Ca2Pd3Au (R-3m)

This crystal was derived from Ca2Pd3Ag (R-3m; itself a constructed crystal) by replacing Ag by Au.

Method
Structure relaxed by r2SCAN in our DFT code. Relaxed separately: the hybrid HSE06 (our DFT code).

Computing times, on virtual CPUs of a shared AMD EPYC server
Method | k-points | One run
r2SCAN (our DFT code) | 9×9×9 | 49 s on 1 CPU
rMS-RPBEl (VASP) | 9×9×9 | not given
r2SCAN+SOC (our DFT code) | 9×9×9 | 59 s on 2 CPUs
HSE06 (our DFT code) | 7×7×7 | 37 s on 6 CPUs
One run is the wall time to compute the 6-atom cell from scratch, at fixed geometry with those k-points, plus any analysis of its bands, orbitals and charges, which differs between methods.

The plasma energy is the unscreened one, from the bands' slopes on the Fermi surface, which was sampled on a fine grid of its own, and not on the k-mesh. It is not the plasmon's energy, which is shifted by transitions between bands. Among metals that have been measured, Drude fits to optical data mostly come within 10% of such values for simple and noble metals. They are up to about 40% lower for transition metals and their compounds, and lower still for strongly correlated ones. The mean over directions is a root mean square. Spin-orbit coupling can matter with Au: in tests on metals with 5d elements, it lowered the plasma energy by 5% typically and 17% at most. The resistivity is only the part that phonons cause in a perfect, ordered crystal, by the Boltzmann equation with harmonic phonons and no thermal expansion. In tests, half of 74 compounds measured 1.1 to 2 times r2SCAN's value, or 1.2 to 2.1 times PBEsol's, in part from their defects. A quarter measured more, carbides often several times as much, and a few about a third less than was computed. Spin-orbit coupling is left out, and can matter with Au: in tests with Ta, W, Re, Ir and Pt, leaving it out put the resistivity 4 to 36% low. The mean over directions is the inverse of the mean conductivity, and is near a polycrystal's value. HSE06 tends to make a metal's bands too wide and its moments too large, so a GGA is often nearer to measurement.

Structure
The crystal is trigonal (R-3m). Its primitive cell in extended XYZ format, in Å:
6
Lattice="2.7452 1.585 4.4483 -2.7452 1.585 4.4483 0 -3.1699 4.4483" pbc="T T T"
Ca 0 0 5.013
Ca 0 0 8.332
Pd 0 -1.585 2.224
Pd 1.373 0.792 2.224
Pd -1.373 0.792 2.224
Au 0 0 0

Properties
Property | Method and value
Formation energy (eV/atom) | r2SCAN gives −0.752, HSE06 gives −0.795
Volume per atom (Å³) | r2SCAN gives 19.36, HSE06 gives 19.66
Resistivity from phonons at 300 K (mean over directions), in μΩ cm | r2SCAN gives 12.3
Drude plasma energy (mean over directions), in eV | r2SCAN gives 4.26

It has no band gap in r2SCAN. It has none in HSE06 either.

Stability
At 0 K, r2SCAN finds no imaginary vibration in a supercell of 48 atoms.